Relaxed structures from a DFT study of the reaction O-H* + O-Zr(C5H5)(NMe2)2* → (O)2Zr(C5H5)(NMe2)* + HNMe2 (later ligand exchange; following O-H* + ZrCp(NMe2)3 → O-Zr(C5H5)(NMe2)2* + HNMe2; the grafted Zr is bonded to two O of the surface) on hydroxylated monoclinic ZrO2(-111), with 4.5 bridging OH per nm²

They can include metastable forms and reference structures, such as a clean host or a free molecule. Learned potentials proposed many of the starting structures, and made any amorphous part.

A slab (C9H28N2O78Zr37), relaxed in r2SCAN+rVV10 with the first 45 atoms held:
154
Lattice="11.9703 0 0 -4.9808 11.1149 0 0 0 27.5" pbc="T T F"
H 0.136 2.003 6.001
H 6.455 5.707 6.001
H 0.808 9.414 6
H 7.439 2.711 6.131
H 1.79 6.416 6.131
H -3.862 10.115 6.135
O -0.314 2.757 6.399
O 6.005 6.461 6.4
O 0.357 10.167 6.4
O 7.946 3.331 6.665
O 2.297 7.037 6.664
O -3.355 10.739 6.665
O 10.665 0.424 7.316
O 5.014 4.129 7.315
O -0.636 7.834 7.316
O 4.149 0.677 7.63
O 8.146 0.699 7.563
Zr 9.684 2.355 7.648
O -1.501 4.382 7.631
O 2.496 4.404 7.561
Zr 4.033 6.059 7.648
O -3.155 8.109 7.562
O 4.819 8.087 7.63
Zr -1.617 9.764 7.647
Zr 3.741 2.632 8.046
Zr -1.91 6.337 8.046
Zr 4.411 10.042 8.046
Zr 6.226 0.108 8.101
Zr 0.575 3.813 8.1
Zr 6.894 7.518 8.101
O 1.751 2.014 8.175
O 8.07 5.719 8.178
O 2.42 9.424 8.178
Zr 0.501 0.4 8.405
Zr 6.821 4.106 8.405
Zr 1.17 7.811 8.405
O 5.89 2.14 8.743
O 0.24 5.845 8.743
O 6.559 9.55 8.743
O -0.659 2.231 9.026
O 5.661 5.936 9.027
O 0.01 9.641 9.027
O 8.57 3.07 9.241
O 2.919 6.775 9.241
O -2.731 10.48 9.241
O 3.794 3.021 9.97
O -1.858 6.712 9.992
O 4.473 10.439 10.001
O 6.689 0.178 10.314
O 1.023 3.899 10.298
O 7.356 7.604 10.342
O 0.245 0.313 10.542
O 6.566 4.025 10.542
O 0.918 7.734 10.549
Zr 5.57 2.021 10.834
Zr -0.096 5.737 10.841
Zr 6.205 9.461 10.899
O 4.249 0.462 11.018
O -1.404 4.166 11.04
O 4.911 7.878 11.005
Zr -0.271 2.329 11.133
Zr 6.042 6.044 11.169
Zr 0.4 9.756 11.167
Zr -2.674 10.958 11.25
Zr 8.615 3.54 11.274
Zr 2.971 7.27 11.256
O 9.764 1.736 11.441
O 4.09 5.441 11.41
O -1.562 9.13 11.407
Zr 8.469 0.152 11.628
Zr 2.773 3.875 11.552
Zr -2.879 7.567 11.593
O 1.778 1.876 11.862
O 8.108 5.554 11.912
O 2.47 9.306 11.902
O 7.307 1.979 12.051
O 1.639 5.696 12.093
O -3.988 9.415 12.136
O 4.504 2.904 12.391
O -1.113 6.581 12.451
O 5.236 10.312 12.508
O -0.209 2.831 13.177
O 6.099 6.573 13.183
O 0.444 10.194 13.192
O 3.32 7.339 13.374
O -2.301 11.084 13.393
O 8.978 3.6 13.497
O 2.438 3.76 13.667
O -3.217 7.447 13.703
O 8.189 0.125 13.774
Zr 1.566 1.767 14.004
Zr 7.83 5.479 14.042
Zr 2.177 9.187 14.021
O 6.528 3.917 14.159
O 0.264 0.21 14.313
Zr 7.641 2.095 14.343
Zr 4.547 3.273 14.328
Zr 2.14 5.806 14.305
O 0.931 7.584 14.274
Zr -3.536 9.503 14.318
Zr -1.067 6.974 14.384
O 5.688 1.462 14.562
Zr 5.274 10.707 14.6
Zr -1.207 3.603 14.708
O 4.174 5.244 14.777
Zr 4.973 7.254 14.763
O -1.472 8.912 14.766
Zr -0.672 10.968 14.783
O 0.198 5.205 14.857
O 6.522 8.923 14.877
O 3.99 9.127 15.014
O -2.329 5.426 15.131
O 9.846 1.692 15.227
O 3.289 1.795 15.154
O 0.505 2.623 15.728
O 1.102 10.026 15.741
O 6.698 6.282 15.755
O 2.978 6.845 16.029
O -2.556 10.555 16.022
H 1.052 3.254 16.207
O 7.63 2.452 16.288
H 7.203 6.899 16.295
H 2.014 0.215 16.421
H 2.501 7.584 16.423
H 1.619 10.496 16.42
H 0.055 0.726 16.969
N 5.234 10.745 17.03
H 5.8 1.475 17.215
H -1.134 4.462 17.159
H 5.373 8.64 17.221
H 7.247 10.088 17.172
Zr 9.019 1.587 17.325
C 6.63 10.953 17.448
H 3.75 9.313 17.497
C 4.812 9.491 17.645
C -1.615 3.79 17.86
H 8.289 4.614 17.955
C 6.006 0.952 18.148
H 5.328 0.089 18.242
N 7.399 0.535 18.195
C 9.038 3.948 18.356
H 0.036 2.433 18.487
H 6.715 11.067 18.539
C -0.978 2.776 18.618
H 5.027 9.478 18.722
H 5.76 1.635 18.978
C 8.854 3.019 19.399
C 2.649 10.945 19.445
H 2.141 9.969 19.47
C 10.068 2.295 19.562
H 3.71 10.761 19.614
H 7.947 2.874 19.966
H 7.255 0.411 20.303
H 10.248 1.511 20.284

A slab (C9H28N2O78Zr37), relaxed in r2SCAN+rVV10 with the first 45 atoms held:
154
Lattice="11.9703 0 0 -4.9808 11.1149 0 0 0 27.5" pbc="T T F"
H 0.136 2.003 6.001
H 6.455 5.707 6.001
H 0.808 9.414 6
H 7.439 2.711 6.131
H 1.79 6.416 6.131
H -3.862 10.115 6.135
O -0.314 2.757 6.399
O 6.005 6.461 6.4
O 0.357 10.167 6.4
O 7.946 3.331 6.665
O 2.297 7.037 6.664
O -3.355 10.739 6.665
O 10.665 0.424 7.316
O 5.014 4.129 7.315
O -0.636 7.834 7.316
O 4.149 0.677 7.63
O 8.146 0.699 7.563
Zr 9.684 2.355 7.648
O -1.501 4.382 7.631
O 2.496 4.404 7.561
Zr 4.033 6.059 7.648
O -3.155 8.109 7.562
O 4.819 8.087 7.63
Zr -1.617 9.764 7.647
Zr 3.741 2.632 8.046
Zr -1.91 6.337 8.046
Zr 4.411 10.042 8.046
Zr 6.226 0.108 8.101
Zr 0.575 3.813 8.1
Zr 6.894 7.518 8.101
O 1.751 2.014 8.175
O 8.07 5.719 8.178
O 2.42 9.424 8.178
Zr 0.501 0.4 8.405
Zr 6.821 4.106 8.405
Zr 1.17 7.811 8.405
O 5.89 2.14 8.743
O 0.24 5.845 8.743
O 6.559 9.55 8.743
O -0.659 2.231 9.026
O 5.661 5.936 9.027
O 0.01 9.641 9.027
O 8.57 3.07 9.241
O 2.919 6.775 9.241
O -2.731 10.48 9.241
O 3.786 2.98 9.996
O -1.848 6.715 9.99
O 4.457 10.422 9.978
O 6.67 0.201 10.315
O 1.039 3.882 10.335
O 7.348 7.588 10.304
O 0.25 0.32 10.54
O 6.566 4.021 10.543
O 0.912 7.724 10.545
Zr 5.558 2.028 10.842
Zr 6.226 9.439 10.84
Zr -0.09 5.74 10.86
O -1.395 4.174 11.033
O 4.921 7.877 11.045
O 4.247 0.457 11.089
Zr -0.28 2.327 11.172
Zr 6.04 6.036 11.166
Zr 2.97 7.257 11.248
Zr 0.397 9.747 11.178
Zr 8.622 3.567 11.257
Zr -2.684 10.931 11.292
O 9.73 1.75 11.386
O 4.075 5.422 11.387
O -1.55 9.13 11.429
Zr 8.426 0.178 11.569
Zr 2.775 3.853 11.598
Zr -2.872 7.566 11.572
O 1.787 1.819 11.938
O 8.113 5.591 11.89
O 2.461 9.289 11.859
O 7.298 2.005 12.114
O 1.653 5.699 12.113
O -4.009 9.388 12.062
O 4.568 2.921 12.437
O 5.229 10.402 12.396
O -1.084 6.618 12.459
O -0.245 2.755 13.205
O 6.068 6.415 13.184
O 0.439 10.171 13.223
O 8.98 3.665 13.394
O 3.331 7.357 13.385
O -2.378 10.951 13.564
O 8.087 0.043 13.668
O 2.421 3.737 13.687
O -3.138 7.48 13.68
Zr 7.823 5.491 14.033
Zr 2.207 9.171 14.004
Zr 1.489 1.728 14.059
Zr 7.795 2.093 14.322
Zr 2.104 5.775 14.305
O 0.921 7.586 14.289
Zr 4.601 3.266 14.373
O 6.604 3.883 14.351
Zr -1.059 7.002 14.42
O 6.313 8.816 14.409
Zr -3.671 9.385 14.398
Zr 5.219 10.653 14.355
O 0.257 0.124 14.547
O 9.817 1.526 14.77
Zr -1.358 3.551 14.784
O 0.165 5.195 14.796
O 4.169 5.198 14.789
Zr 4.95 7.24 14.769
O 5.859 1.49 14.863
Zr -0.571 11.007 14.851
O 3.331 1.742 15.033
O -2.321 5.48 15.099
O -1.484 9.007 15.193
O 3.962 9.189 15.16
O 6.749 6.416 15.733
O 1.206 9.982 15.727
O 0.381 2.621 15.769
O 8.697 3.151 16.043
O 2.985 6.827 16.013
H 7.262 7.155 16.125
H 1.754 10.582 16.241
H 0.888 3.24 16.305
O -3.767 8.807 16.336
H 8.235 3.903 16.431
H 2.542 7.594 16.392
H -0.177 6.361 16.574
H 1.902 0.798 17.031
N -1.137 11.028 17.209
H 3.207 1.941 17.356
C -0.575 6.917 17.415
Zr -2.167 9.008 17.437
C 2.839 0.932 17.577
H 6.922 10.063 17.637
H 5.467 1.148 17.822
H -2.504 5.878 17.826
H 1.076 8.334 17.86
H 0.77 10.516 18
C 5.001 0.183 18.076
C -1.75 6.586 18.138
C 0.143 7.881 18.155
H 2.609 0.872 18.645
C 7.224 10.297 18.657
H 0.205 0.276 18.787
N -3.427 9.756 18.942
H 4.691 0.245 19.129
C -1.745 7.343 19.329
C -0.574 8.141 19.337
H 6.477 9.877 19.347
H -2.511 7.328 20.086
H -0.278 8.835 20.109
C -3.151 9.996 20.344
H -2.16 9.656 20.636
H -3.212 11.069 20.588
H -3.889 9.493 20.989

A slab (C9H28N2O78Zr37), relaxed in r2SCAN+rVV10 with the first 45 atoms held:
154
Lattice="11.9703 0 0 -4.9808 11.1149 0 0 0 27.5" pbc="T T F"
H 0.136 2.003 6.001
H 6.455 5.707 6.001
H 0.808 9.414 6
H 7.439 2.711 6.131
H 1.79 6.416 6.131
H -3.862 10.115 6.135
O -0.314 2.757 6.399
O 6.005 6.461 6.4
O 0.357 10.167 6.4
O 7.946 3.331 6.665
O 2.297 7.037 6.664
O -3.355 10.739 6.665
O 10.665 0.424 7.316
O 5.014 4.129 7.315
O -0.636 7.834 7.316
O 4.149 0.677 7.63
O 8.146 0.699 7.563
Zr 9.684 2.355 7.648
O -1.501 4.382 7.631
O 2.496 4.404 7.561
Zr 4.033 6.059 7.648
O -3.155 8.109 7.562
O 4.819 8.087 7.63
Zr -1.617 9.764 7.647
Zr 3.741 2.632 8.046
Zr -1.91 6.337 8.046
Zr 4.411 10.042 8.046
Zr 6.226 0.108 8.101
Zr 0.575 3.813 8.1
Zr 6.894 7.518 8.101
O 1.751 2.014 8.175
O 8.07 5.719 8.178
O 2.42 9.424 8.178
Zr 0.501 0.4 8.405
Zr 6.821 4.106 8.405
Zr 1.17 7.811 8.405
O 5.89 2.14 8.743
O 0.24 5.845 8.743
O 6.559 9.55 8.743
O -0.659 2.231 9.026
O 5.661 5.936 9.027
O 0.01 9.641 9.027
O 8.57 3.07 9.241
O 2.919 6.775 9.241
O -2.731 10.48 9.241
O 3.786 2.98 9.996
O -1.848 6.715 9.99
O 4.457 10.422 9.978
O 6.67 0.201 10.315
O 1.039 3.882 10.335
O 7.348 7.588 10.304
O 0.249 0.32 10.541
O 6.565 4.021 10.543
O 0.912 7.724 10.545
Zr 5.558 2.029 10.842
Zr 6.227 9.439 10.839
Zr -0.09 5.739 10.859
O -1.394 4.174 11.034
O 4.921 7.877 11.046
O 4.247 0.458 11.09
Zr -0.28 2.327 11.171
Zr 6.04 6.036 11.166
Zr 2.97 7.257 11.249
Zr 0.397 9.747 11.178
Zr 8.622 3.568 11.257
Zr -2.684 10.931 11.293
O 9.73 1.75 11.387
O 4.075 5.422 11.387
O -1.55 9.13 11.429
Zr 8.427 0.178 11.569
Zr 2.775 3.853 11.598
Zr -2.872 7.566 11.571
O 1.787 1.819 11.938
O 8.112 5.591 11.889
O 2.46 9.289 11.86
O 7.298 2.005 12.115
O 1.653 5.7 12.113
O -4.01 9.388 12.062
O 4.568 2.921 12.437
O 5.23 10.403 12.396
O -1.083 6.618 12.458
O -0.245 2.753 13.205
O 6.068 6.415 13.184
O 0.438 10.169 13.224
O 8.98 3.666 13.394
O 3.33 7.357 13.386
O -2.379 10.95 13.563
O 8.087 0.042 13.668
O 2.42 3.736 13.688
O -3.138 7.48 13.679
Zr 7.822 5.491 14.033
Zr 2.206 9.171 14.004
Zr 1.488 1.728 14.059
Zr 7.795 2.093 14.322
Zr 2.105 5.775 14.305
O 0.921 7.586 14.293
Zr 4.601 3.265 14.372
O 6.604 3.883 14.353
Zr -1.059 7.001 14.419
O 6.312 8.816 14.409
Zr -3.672 9.384 14.397
Zr 5.218 10.654 14.355
O 0.257 0.123 14.549
O 9.816 1.526 14.771
Zr -1.359 3.551 14.784
O 0.165 5.195 14.796
O 4.169 5.198 14.788
Zr 4.949 7.24 14.769
Zr -0.573 11.007 14.85
O 5.859 1.49 14.863
O 3.331 1.742 15.032
O -2.321 5.481 15.1
O -1.484 9.006 15.192
O 3.961 9.19 15.16
O 6.749 6.416 15.733
O 1.205 9.984 15.729
O 0.381 2.622 15.769
O 8.697 3.151 16.043
O 2.987 6.826 16.014
H 7.262 7.155 16.124
H 1.754 10.59 16.236
H 0.887 3.243 16.302
O -3.767 8.799 16.334
H 8.236 3.904 16.43
H 2.546 7.595 16.39
H -0.167 6.371 16.572
H 1.883 0.777 17.021
N -1.149 11.026 17.208
H 3.175 1.933 17.345
C -0.564 6.925 17.415
Zr -2.168 9.003 17.436
C 2.817 0.922 17.569
H 6.904 10.023 17.646
H 5.442 1.163 17.817
H -2.481 5.87 17.838
H 1.075 8.359 17.845
H 0.763 10.536 18.001
C 4.985 0.195 18.075
C -1.733 6.586 18.144
C 0.15 7.896 18.148
H 2.584 0.864 18.636
C 7.211 10.268 18.661
H 0.181 0.248 18.783
N -3.433 9.744 18.942
H 4.675 0.258 19.127
C -1.728 7.347 19.333
C -0.563 8.154 19.333
H 6.473 9.847 19.361
H -2.491 7.328 20.094
H -0.269 8.853 20.102
C -3.15 9.996 20.34
H -2.155 9.663 20.627
H -3.217 11.07 20.578
H -3.881 9.491 20.993

A slab (C9H28N2O78Zr37), relaxed in r2SCAN+rVV10 with the first 45 atoms held:
154
Lattice="11.9703 0 0 -4.9808 11.1149 0 0 0 27.5" pbc="T T F"
H 0.136 2.003 6.001
H 6.455 5.707 6.001
H 0.808 9.414 6
H 7.439 2.71 6.131
H 1.79 6.416 6.131
H -3.862 10.115 6.135
O -0.314 2.757 6.399
O 6.005 6.461 6.4
O 0.357 10.167 6.4
O 7.946 3.331 6.665
O 2.297 7.037 6.664
O -3.355 10.739 6.665
O 10.665 0.424 7.316
O 5.014 4.129 7.315
O -0.636 7.834 7.316
O 4.15 0.677 7.63
O 8.146 0.699 7.563
Zr 9.684 2.355 7.648
O -1.501 4.382 7.631
O 2.496 4.404 7.561
Zr 4.033 6.059 7.648
O -3.154 8.109 7.562
O 4.819 8.087 7.63
Zr -1.617 9.764 7.648
Zr 3.741 2.632 8.046
Zr -1.91 6.337 8.046
Zr 4.411 10.042 8.046
Zr 6.226 0.108 8.101
Zr 0.575 3.813 8.1
Zr 6.894 7.518 8.101
O 1.75 2.014 8.175
O 8.07 5.719 8.178
O 2.42 9.424 8.178
Zr 0.501 0.4 8.405
Zr 6.821 4.106 8.405
Zr 1.17 7.811 8.405
O 5.89 2.14 8.743
O 0.24 5.845 8.743
O 6.559 9.55 8.743
O -0.659 2.231 9.026
O 5.661 5.936 9.027
O 0.01 9.641 9.027
O 8.57 3.07 9.241
O 2.919 6.775 9.241
O -2.731 10.48 9.24
O 3.791 3.01 9.974
O -1.865 6.691 9.994
O 4.471 10.425 9.998
O 6.688 0.178 10.314
O 1.018 3.903 10.306
O 7.357 7.594 10.343
O 0.244 0.315 10.546
O 6.569 4.021 10.541
O 0.916 7.729 10.544
Zr 5.567 2.023 10.838
Zr -0.095 5.734 10.838
Zr 6.211 9.458 10.892
O 4.251 0.468 11.039
O 4.919 7.875 11.026
O -1.404 4.164 11.081
Zr -0.274 2.337 11.171
Zr 6.041 6.036 11.164
Zr 0.396 9.747 11.159
Zr -2.679 10.96 11.244
Zr 8.617 3.523 11.285
Zr 2.971 7.267 11.254
O 9.754 1.726 11.429
O 4.082 5.45 11.385
O -1.574 9.13 11.384
Zr 8.462 0.145 11.612
Zr 2.776 3.882 11.556
Zr -2.878 7.565 11.594
O 1.786 1.882 11.855
O 8.106 5.528 11.929
O 2.469 9.294 11.896
O 7.301 1.976 12.072
O 1.639 5.702 12.103
O -3.992 9.411 12.129
O 4.552 2.98 12.388
O -1.091 6.617 12.437
O 5.241 10.311 12.498
O -0.238 2.766 13.223
O 6.077 6.482 13.196
O 0.421 10.127 13.175
O 3.314 7.335 13.382
O -2.322 11.074 13.38
O 8.935 3.559 13.554
O 8.175 0.081 13.736
O 2.438 3.753 13.659
O -3.233 7.441 13.689
Zr 1.536 1.766 13.989
Zr 7.813 5.447 14.047
Zr 2.17 9.183 14.015
O 0.26 0.186 14.337
Zr 4.546 3.247 14.341
Zr 2.139 5.793 14.314
O 0.944 7.589 14.348
Zr -3.544 9.49 14.307
O 5.65 1.418 14.412
Zr 7.63 2.01 14.374
Zr -1.057 6.973 14.368
O 6.568 3.854 14.484
Zr 5.27 10.682 14.572
Zr -1.24 3.616 14.838
O 4.168 5.228 14.778
Zr 4.959 7.233 14.774
O -1.483 8.904 14.767
O 6.512 8.894 14.848
Zr -0.695 10.955 14.752
O 0.197 5.203 14.862
O 3.982 9.119 15.038
O -2.328 5.45 15.062
O 9.817 1.647 15.227
O 3.289 1.79 15.151
O 0.553 2.617 15.71
O 1.102 10.121 15.738
O 6.708 6.313 15.771
O 3.008 6.826 16.046
O -2.562 10.556 16.014
H 1.602 10.865 16.119
H 1.106 3.213 16.221
H 7.212 7.001 16.219
H 2.028 0.244 16.375
O 7.494 1.609 16.356
H 2.526 7.575 16.415
H -0.052 0.974 16.925
N 5.306 10.732 16.996
H 8.254 4.499 17.142
H -4.584 10.409 17.215
Zr 9.156 1.518 17.334
N 10.164 3.55 17.25
H 5.726 8.685 17.256
C 11.615 0.058 17.443
H -2.364 5.599 17.389
H 4.02 9.121 17.448
C 9.218 4.609 17.646
C 5.037 9.452 17.642
H -0.002 4.608 17.662
H 0.045 2.88 18.066
C -0.591 3.764 18.051
H 11.656 0.221 18.53
H 6.238 0.978 18.64
H 9.045 4.591 18.728
H 5.198 9.501 18.726
C 7.215 1.131 19.07
H -0.843 4.011 19.088
H 3.043 10.189 19.181
C 8.172 0.133 19.315
H 7.301 3.334 19.27
C 7.789 2.378 19.375
C 9.343 0.761 19.815
C 9.105 2.148 19.852
H 10.241 0.263 20.145
H 9.792 2.897 20.212

A slab (C7H21NO78Zr37), relaxed in r2SCAN+rVV10 with the first 45 atoms held:
144
Lattice="11.9703 0 0 -4.9808 11.1149 0 0 0 27.5" pbc="T T F"
H 0.136 2.003 6.001
H 6.455 5.707 6.001
H 0.808 9.414 6
H 7.439 2.71 6.131
H 1.79 6.416 6.131
H -3.862 10.115 6.135
O -0.314 2.757 6.399
O 6.005 6.461 6.4
O 0.357 10.167 6.4
O 7.946 3.331 6.665
O 2.297 7.037 6.664
O -3.355 10.739 6.665
O 10.665 0.424 7.316
O 5.014 4.129 7.315
O -0.636 7.834 7.316
O 4.15 0.677 7.63
O 8.146 0.699 7.563
Zr 9.684 2.355 7.648
O -1.501 4.382 7.631
O 2.496 4.404 7.561
Zr 4.033 6.059 7.648
O -3.154 8.109 7.562
O 4.819 8.087 7.63
Zr -1.617 9.764 7.648
Zr 3.741 2.632 8.046
Zr -1.91 6.337 8.046
Zr 4.411 10.042 8.046
Zr 6.226 0.108 8.101
Zr 0.575 3.813 8.1
Zr 6.894 7.518 8.101
O 1.75 2.014 8.175
O 8.07 5.719 8.178
O 2.42 9.424 8.178
Zr 0.501 0.4 8.405
Zr 6.821 4.106 8.405
Zr 1.17 7.811 8.405
O 5.89 2.14 8.743
O 0.24 5.845 8.743
O 6.559 9.55 8.743
O -0.659 2.231 9.026
O 5.661 5.936 9.027
O 0.01 9.641 9.027
O 8.57 3.07 9.241
O 2.919 6.775 9.241
O -2.731 10.48 9.24
O 3.794 3.014 9.981
O -1.862 6.703 9.998
O 4.475 10.435 9.993
O 6.684 0.19 10.305
O 1.033 3.905 10.307
O 7.353 7.6 10.344
O 0.248 0.31 10.545
O 6.568 4.025 10.542
O 0.904 7.717 10.542
Zr 5.573 2.024 10.843
Zr -0.099 5.733 10.846
Zr 6.206 9.46 10.897
O 4.248 0.468 11.035
O -1.409 4.167 11.029
O 4.917 7.874 11.027
Zr -0.262 2.326 11.121
Zr 0.392 9.748 11.138
Zr 6.04 6.042 11.174
Zr 8.612 3.543 11.284
Zr 2.97 7.271 11.252
Zr -2.673 10.948 11.258
O 9.769 1.739 11.445
O 4.08 5.453 11.403
O -1.572 9.117 11.395
Zr 8.46 0.158 11.605
Zr 2.784 3.872 11.573
Zr -2.886 7.555 11.607
O 1.807 1.86 11.868
O 8.085 5.56 11.925
O 2.44 9.299 11.855
O 7.306 1.98 12.082
O 1.657 5.708 12.114
O -3.998 9.403 12.139
O 4.569 2.977 12.406
O -1.124 6.565 12.467
O 5.211 10.302 12.492
O -0.141 2.893 13.114
O 6.068 6.467 13.224
O 0.387 10.149 13.158
O 3.351 7.422 13.414
O -2.324 11.049 13.415
O 8.907 3.645 13.469
O 8.152 0.061 13.709
O 2.453 3.739 13.682
O -3.238 7.436 13.727
Zr 1.575 1.759 14.016
Zr 2.102 9.196 13.988
Zr 7.813 5.454 14.078
O 0.239 0.212 14.304
Zr 2.139 5.791 14.305
O 0.924 7.556 14.28
Zr -3.575 9.495 14.327
Zr 7.68 2.006 14.412
Zr 4.578 3.236 14.363
Zr -1.075 6.952 14.405
O 5.677 1.415 14.459
Zr -1.218 3.582 14.616
O 6.604 3.832 14.564
Zr 5.245 10.778 14.562
O 4.191 5.236 14.742
Zr 4.949 7.252 14.787
O -1.489 8.892 14.814
O 6.392 8.92 14.769
Zr -0.649 10.92 14.788
O 9.854 1.731 14.871
O 0.219 5.202 14.859
O -2.329 5.396 15.148
O 3.304 1.769 15.165
O 3.768 9.265 15.319
O 0.449 2.617 15.703
O 1.154 10.074 15.653
O 6.681 6.336 15.784
O -2.689 10.521 16.041
O 3.012 6.786 16.054
H 0.965 3.272 16.184
O 7.649 1.317 16.34
H 1.846 0.168 16.429
H 7.185 6.921 16.357
H 2.53 7.524 16.44
Zr 2.777 10.604 16.876
N 5.076 10.801 16.954
H 5.331 8.711 17.223
H 9.982 1.76 17.302
H 6.831 9.646 17.333
H -0.368 1.068 17.439
C 10.539 0.889 17.641
C 5.757 9.658 17.567
H 0.783 8.376 18.094
H 0.002 10.915 18.392
C 1.381 9.171 18.516
H 10.42 0.801 18.73
H 5.664 9.675 18.661
C 0.969 10.517 18.665
H 3.314 8.168 18.977
C 2.712 9.066 18.97
C 7.023 0.129 19.227
H 7.029 1.186 19.445
C 3.123 10.352 19.403
H 4.085 10.604 19.82

A slab (C7H21NO78Zr37), relaxed in r2SCAN+rVV10 with the first 45 atoms held:
144
Lattice="11.9703 0 0 -4.9808 11.1149 0 0 0 27.5" pbc="T T F"
H 0.136 2.003 6.001
H 6.455 5.707 6.001
H 0.808 9.414 6
H 7.439 2.71 6.131
H 1.79 6.416 6.131
H -3.862 10.115 6.135
O -0.314 2.757 6.399
O 6.005 6.461 6.4
O 0.357 10.167 6.4
O 7.946 3.331 6.665
O 2.297 7.037 6.664
O -3.355 10.739 6.665
O 10.665 0.424 7.316
O 5.014 4.129 7.315
O -0.636 7.834 7.316
O 4.15 0.677 7.63
O 8.146 0.699 7.563
Zr 9.684 2.355 7.648
O -1.501 4.382 7.631
O 2.496 4.404 7.561
Zr 4.033 6.059 7.648
O -3.154 8.109 7.562
O 4.819 8.087 7.63
Zr -1.617 9.764 7.648
Zr 3.741 2.632 8.046
Zr -1.91 6.337 8.046
Zr 4.411 10.042 8.046
Zr 6.226 0.108 8.101
Zr 0.575 3.813 8.1
Zr 6.894 7.518 8.101
O 1.75 2.014 8.175
O 8.07 5.719 8.178
O 2.42 9.424 8.178
Zr 0.501 0.4 8.405
Zr 6.821 4.106 8.405
Zr 1.17 7.811 8.405
O 5.89 2.14 8.743
O 0.24 5.845 8.743
O 6.559 9.55 8.743
O -0.659 2.231 9.026
O 5.661 5.936 9.027
O 0.01 9.641 9.027
O 8.57 3.07 9.241
O 2.919 6.775 9.241
O -2.731 10.48 9.24
O 3.796 3.018 9.974
O -1.87 6.674 9.996
O 4.469 10.431 10
O 6.686 0.176 10.312
O 1.015 3.898 10.314
O 7.355 7.605 10.338
O 0.243 0.316 10.542
O 6.562 4.024 10.541
O 0.911 7.725 10.543
Zr 5.566 2.021 10.839
Zr -0.095 5.735 10.844
Zr 6.207 9.464 10.889
O 4.254 0.457 11.03
O 4.917 7.881 11.028
O -1.394 4.157 11.133
Zr -0.279 2.334 11.173
Zr 6.045 6.045 11.166
Zr 0.4 9.745 11.163
Zr -2.668 10.929 11.219
Zr 8.599 3.534 11.29
Zr 2.97 7.27 11.253
O 9.756 1.738 11.447
O 4.091 5.446 11.393
O -1.571 9.116 11.37
Zr 8.449 0.155 11.621
Zr 2.789 3.891 11.555
Zr -2.886 7.56 11.599
O 1.82 1.855 11.815
O 8.091 5.549 11.918
O 2.465 9.289 11.882
O 7.298 1.981 12.054
O 1.648 5.704 12.095
O -3.996 9.421 12.136
O 4.535 2.933 12.409
O -1.103 6.613 12.439
O 5.255 10.34 12.5
O 6.07 6.51 13.198
O 0.417 10.133 13.183
O -0.135 2.713 13.269
O 3.305 7.344 13.377
O -2.302 11.055 13.365
O 8.881 3.618 13.527
O 8.094 0.05 13.715
O 2.43 3.731 13.656
O -3.24 7.452 13.682
Zr 1.622 1.709 13.88
Zr 2.175 9.178 14.011
Zr 7.781 5.469 14.063
Zr 2.132 5.798 14.313
Zr -3.538 9.485 14.333
Zr 7.638 2.015 14.413
Zr 4.54 3.249 14.364
O 6.532 3.86 14.412
Zr -1.069 6.968 14.376
O 0.938 7.582 14.367
O 0.319 0.237 14.468
O 5.644 1.415 14.558
Zr 5.273 10.697 14.555
Zr -1.295 3.687 14.711
O 0.192 5.173 14.728
O -1.476 8.897 14.745
O 4.158 5.227 14.753
Zr 4.954 7.25 14.783
Zr -0.683 10.936 14.783
O 9.783 1.593 14.943
O 6.523 8.904 14.855
O 3.99 9.135 15.032
O -2.381 5.501 15.12
O 3.229 1.776 15.161
O 6.661 6.302 15.778
O 1.098 10.072 15.757
O 3.035 6.84 16.032
O -2.511 10.506 16.036
H 1.596 10.78 16.192
H 7.177 6.893 16.336
H 2.066 0.176 16.419
O 7.702 1.912 16.395
H 2.571 7.584 16.434
O -1.099 3.199 16.58
N 5.315 10.863 17.019
H 0.203 0.714 17.146
Zr 9.524 1.824 17.17
H 7.276 10.059 17.184
H 5.092 8.792 17.415
H 3.588 9.717 17.431
C 6.694 10.927 17.516
C 4.644 9.758 17.697
H 6.732 10.949 18.612
H 7.239 3.36 18.747
H 9.66 4.51 18.831
H 4.729 9.841 18.786
C 8.155 2.887 19.064
C 9.428 3.492 19.104
C 8.302 1.529 19.42
H 7.512 0.794 19.461
C 10.368 2.512 19.5
H -0.537 2.662 19.6
C 9.67 1.303 19.701
H 10.101 0.373 20.038
